Crystal record: BiSb3Se3 (R-3m)

BiSb3Se3 was derived from BiSb3Te3 (R-3m; itself a constructed crystal) by replacing Te by Se.

The geometry is from r2SCAN+D3(BJ) (our DFT code, 500 eV cutoff) under symmetry constraints. Values from rVV10 (our DFT code) and optPBE-vdW (VASP) follow a separate relaxation.

Computing times, on virtual CPUs of a shared AMD EPYC server
Method | k-points | One run
r2SCAN+D3(BJ) (our DFT code) | 8×8×8 | 3.4 min on 2 CPUs
r2SCAN+D3(BJ) (VASP) | 8×8×8 | not given
rVV10 (our DFT code) | 8×8×8 | 2.5 min on 2 CPUs
optPBE-vdW (VASP) | 8×8×8 | not given
r2SCAN+rVV10 (VASP) | 8×8×8 | not given
One run is the wall time to compute the 14-atom cell from scratch, at fixed geometry with those k-points, plus any analysis of its bands, orbitals and charges, which differs between methods.

optPBE-vdW is a nonlocal van der Waals functional whose exchange was fitted to molecular dimers. The density of states is a broadened average over interpolated bands, and can be 20% or more from the value at the Fermi level itself.

Trigonal, R-3m (No. 166, hexagonal axes), with a = 4.159 Å, c = 81.281 Å
Sb 6c (0, 0, 0.1822), 6c (0, 0, 0.2515), 6c (0, 0, 0.4651)
Se 6c (0, 0, 0.1002), 6c (0, 0, 0.3162), 6c (0, 0, 0.3932)
Bi 6c (0, 0, 0.0360)

Formation energy (eV/atom): r2SCAN+D3(BJ) gives −0.244, rVV10 gives −0.228, optPBE-vdW gives −0.237
Volume per atom (Å³): r2SCAN+D3(BJ) gives 28.99, rVV10 gives 30.31, optPBE-vdW gives 30.55
Density of states within 0.4 eV of E_F (states/eV per atom): r2SCAN+D3(BJ) gives 0.08, rVV10 gives 0.12, optPBE-vdW gives 0.11

It has no band gap in r2SCAN+D3(BJ).